Relaxed structures: Pm-3m CuAu3(100) on Fm-3m Cu(111)

5 cells of CuAu3(100) on 15 of Cu(111), with [02-1] along [3-41]; the film is strained by +3.7% and −0.2% in the plane and −2.4% along its normal. The learned potential PET-MAD placed the film on the substrate, for up to three pairs of terminations. DFT then relaxed up to 6 Å on each side of the interface, with the rest of the substrate held and the rest of the film rigid, and the same atoms of each slab alone.

The interface (45 Au and 105 Cu atoms), relaxed in r2SCAN+rVV10:
150
Lattice="-2.5239 8.7432 0 -8.8338 -2.1858 0 0 0 35.84" pbc="T T F"
Cu -7.571 -1.462 6.907
Cu -8.833 0.724 6.907
Cu -6.309 0.724 6.907
Cu -3.785 0.724 6.907
Cu -1.261 0.724 6.907
Cu -10.095 2.909 6.907
Cu -7.571 2.909 6.907
Cu -5.047 2.909 6.907
Cu -2.523 2.909 6.907
Cu -8.833 5.095 6.907
Cu -6.309 5.095 6.907
Cu -3.785 5.095 6.907
Cu -7.571 7.281 6.907
Cu -5.047 7.281 6.907
Cu -2.523 7.281 6.907
Cu -8.834 -0.734 8.934
Cu -6.31 -0.734 8.934
Cu -3.786 -0.734 8.934
Cu -7.572 1.452 8.934
Cu -5.048 1.452 8.934
Cu -2.524 1.452 8.934
Cu -8.834 3.638 8.934
Cu -6.31 3.638 8.934
Cu -3.786 3.638 8.934
Cu -1.262 3.638 8.934
Cu -10.096 5.823 8.934
Cu -7.572 5.824 8.934
Cu -5.048 5.824 8.934
Cu -2.524 5.824 8.934
Cu -3.786 8.009 8.934
Cu -8.829 -2.184 10.967
Cu -7.567 0.002 10.967
Cu -5.043 0.002 10.967
Cu -2.519 0.002 10.967
Cu -8.829 2.188 10.967
Cu -6.305 2.188 10.967
Cu -3.781 2.188 10.967
Cu -1.257 2.188 10.967
Cu -10.091 4.374 10.967
Cu -7.567 4.374 10.967
Cu -5.043 4.374 10.967
Cu -2.519 4.374 10.967
Cu -8.829 6.559 10.967
Cu -6.305 6.559 10.967
Cu -3.781 6.559 10.967
Cu -7.554 -1.465 13.047
Cu -8.831 0.716 13.01
Cu -6.301 0.716 13.01
Cu -3.772 0.718 13.018
Cu -1.243 0.721 13.021
Cu -10.102 2.911 12.991
Cu -7.576 2.91 12.985
Cu -5.051 2.902 12.994
Cu -2.525 2.909 12.999
Cu -8.83 5.118 13.033
Cu -6.309 5.11 13.019
Cu -3.789 5.108 12.995
Cu -7.551 7.289 13.034
Cu -5.031 7.296 13.046
Cu -2.509 7.304 13.042
Cu -5.036 1.436 15.037
Cu -2.485 1.447 15.035
Cu -7.557 1.459 15.016
Cu -8.86 3.635 14.995
Cu -6.311 3.626 15.006
Cu -1.265 3.636 15.026
Cu -3.811 3.655 15.001
Cu -2.524 5.834 15.022
Cu -8.813 -0.753 15.079
Cu -6.272 -0.754 15.094
Cu -3.757 -0.725 15.127
Cu -5.053 5.831 15.069
Cu -7.559 5.853 15.103
Cu -3.76 8.029 15.142
Cu -10.079 5.839 15.185
Cu -7.539 0.055 17.007
Cu -8.777 2.161 17.034
Cu -3.705 2.222 16.965
Cu -7.623 4.289 16.95
Cu -2.596 4.346 17.012
Cu -6.254 2.182 17.079
Cu -1.203 2.238 17.082
Cu -10.097 4.287 17.114
Cu -5.118 4.342 17.095
Cu -3.75 6.484 17.069
Cu -5.041 0.012 17.158
Cu -2.517 0.088 17.199
Cu -6.247 6.585 17.216
Cu -8.768 6.494 17.344
Cu -11.344 6.549 17.37
Au -1.333 4.518 19.148
Au -4.642 1.732 19.174
Cu -7.424 1.977 19.223
Cu -4.096 4.806 19.222
Au -6.984 5.012 19.189
Cu -4.557 -1.032 19.331
Au -7.42 -0.887 19.263
Cu -1.661 1.525 19.313
Cu -10.098 5.192 19.343
Au -4.218 7.572 19.254
Au -8.89 0.728 21.127
Au -2.946 3.158 21.071
Au -5.8 3.375 21.137
Au -8.655 3.593 21.107
Au -0.162 0.101 21.235
Au -3.101 0.319 21.217
Au -5.998 0.523 21.236
Au -2.736 6.013 21.179
Au -8.555 6.406 21.236
Au -5.637 6.212 21.258
Cu -4.562 -0.998 23.141
Au -7.479 -0.781 23.142
Cu -1.549 1.649 23.1
Au -4.431 1.876 23.119
Cu -7.354 2.064 23.092
Au -1.393 4.455 23.093
Cu -4.272 4.669 23.1
Au -7.195 4.865 23.13
Cu -10.092 5.104 23.115
Au -4.166 7.531 23.151
Au -0.139 0.093 25.064
Au -3.04 0.312 25.067
Au -5.944 0.531 25.064
Au -8.845 0.749 25.067
Au -2.916 3.154 25.064
Au -5.816 3.372 25.067
Au -8.721 3.591 25.064
Au -2.787 5.995 25.067
Au -5.692 6.214 25.064
Au -8.592 6.432 25.067
Cu -4.552 -0.999 27.05
Au -7.456 -0.785 27.005
Cu -1.523 1.624 27.05
Au -4.427 1.838 27.005
Cu -7.328 2.061 27.05
Au -1.399 4.461 27.005
Cu -4.299 4.684 27.05
Au -7.204 4.898 27.005
Cu -10.104 5.121 27.05
Au -4.175 7.521 27.005
Au -0.135 0.09 28.942
Au -3.035 0.309 28.914
Au -5.94 0.527 28.942
Au -8.84 0.747 28.914
Au -2.911 3.15 28.942
Au -5.811 3.37 28.914
Au -8.716 3.587 28.942
Au -2.782 5.992 28.914
Au -5.687 6.21 28.942
Au -8.587 6.43 28.914

The strained slab of Pm-3m CuAu3(100) alone (45 Au and 15 Cu atoms), relaxed in r2SCAN+rVV10:
60
Lattice="-2.5239 8.7432 0 -8.8338 -2.1858 0 0 0 23.04" pbc="T T F"
Au -7.323 -0.813 6.646
Au -1.551 4.498 6.648
Au -4.427 1.846 6.669
Au -7.165 4.916 6.663
Au -4.223 7.505 6.664
Cu -4.554 -1.015 6.866
Cu -1.649 1.623 6.858
Cu -7.224 2.062 6.857
Cu -4.309 4.692 6.866
Cu -10.12 5.117 6.859
Au -8.851 0.749 8.521
Au -0.156 0.124 8.572
Au -8.714 3.559 8.572
Au -3.06 0.302 8.668
Au -5.941 0.526 8.666
Au -2.925 3.156 8.677
Au -5.809 3.379 8.666
Au -2.791 6.023 8.675
Au -5.697 6.212 8.671
Au -8.603 6.403 8.667
Cu -4.575 -1.005 10.586
Au -7.5 -0.774 10.586
Cu -1.51 1.635 10.555
Au -4.437 1.841 10.619
Cu -7.356 2.048 10.553
Au -1.366 4.458 10.588
Cu -4.302 4.691 10.588
Au -7.229 4.885 10.604
Cu -10.111 5.121 10.57
Au -4.166 7.543 10.606
Au -0.146 0.094 12.543
Au -3.046 0.312 12.545
Au -5.951 0.531 12.543
Au -8.852 0.749 12.545
Au -2.922 3.154 12.543
Au -5.823 3.372 12.545
Au -8.727 3.591 12.543
Au -2.794 5.995 12.545
Au -5.699 6.214 12.543
Au -8.599 6.433 12.545
Cu -4.558 -0.998 14.529
Au -7.463 -0.784 14.484
Cu -1.53 1.625 14.529
Au -4.434 1.839 14.484
Cu -7.335 2.062 14.529
Au -1.405 4.462 14.484
Cu -4.306 4.685 14.529
Au -7.21 4.899 14.484
Cu -10.111 5.122 14.529
Au -4.182 7.522 14.484
Au -0.141 0.091 16.421
Au -3.041 0.31 16.393
Au -5.946 0.528 16.421
Au -8.847 0.747 16.393
Au -2.918 3.151 16.421
Au -5.818 3.37 16.393
Au -8.723 3.588 16.421
Au -2.789 5.993 16.393
Au -5.694 6.211 16.421
Au -8.594 6.43 16.393

The interface (45 Au and 105 Cu atoms), relaxed in r2SCAN+rVV10:
150
Lattice="-2.5239 8.7432 0 -8.8338 -2.1858 0 0 0 35.84" pbc="T T F"
Cu -7.571 -1.462 6.803
Cu -8.833 0.724 6.803
Cu -6.309 0.724 6.803
Cu -3.785 0.724 6.803
Cu -1.261 0.724 6.803
Cu -10.095 2.909 6.803
Cu -7.571 2.909 6.803
Cu -5.047 2.909 6.803
Cu -2.523 2.909 6.803
Cu -8.833 5.095 6.803
Cu -6.309 5.095 6.803
Cu -3.785 5.095 6.803
Cu -7.571 7.281 6.803
Cu -5.047 7.281 6.803
Cu -2.523 7.281 6.803
Cu -8.834 -0.734 8.83
Cu -6.31 -0.734 8.83
Cu -3.786 -0.734 8.83
Cu -7.572 1.452 8.83
Cu -5.048 1.452 8.83
Cu -2.524 1.452 8.83
Cu -8.834 3.638 8.83
Cu -6.31 3.638 8.83
Cu -3.786 3.638 8.83
Cu -1.262 3.638 8.83
Cu -10.096 5.823 8.83
Cu -7.572 5.824 8.83
Cu -5.048 5.824 8.83
Cu -2.524 5.824 8.83
Cu -3.786 8.009 8.83
Cu -8.829 -2.184 10.863
Cu -7.567 0.002 10.863
Cu -5.043 0.002 10.863
Cu -2.519 0.002 10.863
Cu -8.829 2.188 10.863
Cu -6.305 2.188 10.863
Cu -3.781 2.188 10.863
Cu -1.257 2.188 10.863
Cu -10.091 4.374 10.863
Cu -7.567 4.374 10.863
Cu -5.043 4.374 10.863
Cu -2.519 4.374 10.863
Cu -8.829 6.559 10.863
Cu -6.305 6.559 10.863
Cu -3.781 6.559 10.863
Cu -7.569 -1.444 12.917
Cu -8.813 0.728 12.936
Cu -6.289 0.737 12.938
Cu -3.771 0.743 12.943
Cu -1.253 0.744 12.934
Cu -10.091 2.904 12.908
Cu -7.56 2.903 12.905
Cu -5.029 2.903 12.916
Cu -2.503 2.906 12.926
Cu -8.837 5.096 12.887
Cu -6.31 5.093 12.897
Cu -3.784 5.093 12.901
Cu -7.571 7.294 12.9
Cu -5.051 7.289 12.892
Cu -2.529 7.282 12.889
Cu -3.794 -0.725 14.941
Cu -8.819 3.634 14.917
Cu -6.287 3.617 14.926
Cu -3.753 3.619 14.946
Cu -10.109 5.822 14.902
Cu -7.581 5.83 14.907
Cu -5.054 5.837 14.917
Cu -2.522 5.828 14.928
Cu -3.798 8.01 14.918
Cu -8.827 -0.713 15.027
Cu -6.306 -0.716 14.972
Cu -7.535 1.452 15.008
Cu -1.231 3.62 14.983
Cu -5.018 1.467 15.053
Cu -2.501 1.477 15.062
Cu -10.029 4.36 16.937
Cu -7.494 4.381 16.896
Cu -4.99 4.396 16.873
Cu -2.491 4.409 16.927
Cu -8.891 6.514 16.914
Cu -2.553 8.669 16.929
Cu -2.526 -0.074 16.96
Cu -5.025 -0.044 17.037
Cu -8.812 2.235 16.97
Cu -6.356 6.529 16.955
Cu -3.78 6.528 16.962
Cu -7.532 -0.02 17.104
Cu -6.301 2.223 17.116
Cu -3.768 2.203 17.217
Cu -1.218 2.187 17.254
Au -8.392 4.093 19.224
Au -2.378 6.563 19.199
Au -5.173 6.791 19.211
Au -8.009 6.966 19.21
Au -8.404 -1.5 19.275
Au -2.541 0.889 19.282
Au -5.47 1.086 19.305
Au -8.381 1.272 19.259
Au -2.487 3.668 19.317
Au -5.469 3.913 19.258
Au -4.065 -0.457 21.198
Cu -6.957 -0.234 21.215
Au -1.037 2.167 21.235
Cu -3.996 2.396 21.222
Au -6.924 2.614 21.213
Cu -9.81 2.824 21.191
Au -3.873 5.234 21.175
Cu -6.758 5.446 21.163
Au -9.631 5.672 21.173
Cu -3.692 8.085 21.174
Au -8.499 -1.554 23.137
Au -2.58 0.862 23.146
Au -5.483 1.08 23.131
Au -2.469 3.705 23.128
Au -5.373 3.926 23.134
Au -8.275 4.146 23.136
Au -2.335 6.544 23.12
Au -5.227 6.761 23.132
Au -8.125 6.978 23.133
Au -8.39 1.299 23.163
Au -4.096 -0.451 25.075
Cu -7.004 -0.23 25.093
Au -1.067 2.171 25.075
Cu -3.975 2.393 25.093
Au -6.873 2.609 25.075
Cu -9.78 2.83 25.093
Au -3.844 5.232 25.075
Cu -6.752 5.453 25.093
Au -9.649 5.669 25.075
Cu -3.723 8.076 25.093
Au -8.51 -1.545 27.036
Au -5.482 1.078 27.036
Au -2.453 3.701 27.036
Au -8.258 4.138 27.036
Au -5.229 6.761 27.036
Au -2.581 0.859 27.05
Au -8.386 1.297 27.05
Au -5.358 3.92 27.05
Au -2.329 6.543 27.05
Au -8.134 6.98 27.05
Cu -6.993 -0.231 28.81
Cu -3.965 2.392 28.81
Cu -9.77 2.829 28.81
Cu -6.741 5.452 28.81
Cu -3.712 8.075 28.81
Au -4.093 -0.456 29.04
Au -1.065 2.167 29.04
Au -6.87 2.604 29.04
Au -3.841 5.227 29.04
Au -9.646 5.665 29.04

The strained slab of Pm-3m CuAu3(100) alone (45 Au and 15 Cu atoms), relaxed in r2SCAN+rVV10:
60
Lattice="-2.5239 8.7432 0 -8.8338 -2.1858 0 0 0 23.04" pbc="T T F"
Au -2.586 0.86 6.632
Au -8.391 1.297 6.632
Au -5.362 3.92 6.632
Au -2.334 6.543 6.632
Au -8.139 6.98 6.632
Au -8.517 -1.544 6.654
Au -5.488 1.079 6.654
Au -2.459 3.702 6.654
Au -8.264 4.139 6.654
Au -5.236 6.762 6.654
Cu -7.004 -0.231 8.515
Cu -3.975 2.392 8.515
Cu -9.78 2.829 8.515
Cu -6.752 5.452 8.515
Cu -3.723 8.075 8.515
Au -4.101 -0.451 8.554
Au -1.072 2.172 8.554
Au -6.877 2.609 8.554
Au -3.849 5.232 8.554
Au -9.653 5.669 8.554
Au -8.519 -1.543 10.497
Au -2.588 0.863 10.504
Au -5.49 1.08 10.497
Au -8.393 1.3 10.504
Au -2.461 3.703 10.497
Au -5.365 3.923 10.504
Au -8.266 4.14 10.497
Au -2.336 6.546 10.504
Au -5.237 6.763 10.497
Au -8.141 6.983 10.504
Au -4.101 -0.45 12.445
Au -1.072 2.173 12.445
Au -6.877 2.61 12.445
Au -3.849 5.233 12.445
Au -9.654 5.671 12.445
Cu -7.009 -0.229 12.463
Cu -3.98 2.394 12.463
Cu -9.785 2.832 12.463
Cu -6.756 5.455 12.463
Cu -3.728 8.077 12.463
Au -8.515 -1.543 14.407
Au -2.586 0.861 14.421
Au -5.486 1.08 14.407
Au -8.391 1.298 14.421
Au -2.457 3.703 14.407
Au -5.362 3.921 14.421
Au -8.263 4.14 14.407
Au -2.334 6.544 14.421
Au -5.234 6.763 14.407
Au -8.139 6.982 14.421
Cu -6.998 -0.229 16.18
Cu -3.969 2.393 16.18
Cu -9.774 2.831 16.18
Cu -6.746 5.454 16.18
Cu -3.717 8.076 16.18
Au -4.098 -0.454 16.411
Au -1.069 2.169 16.411
Au -6.875 2.606 16.411
Au -3.846 5.229 16.411
Au -9.651 5.666 16.411
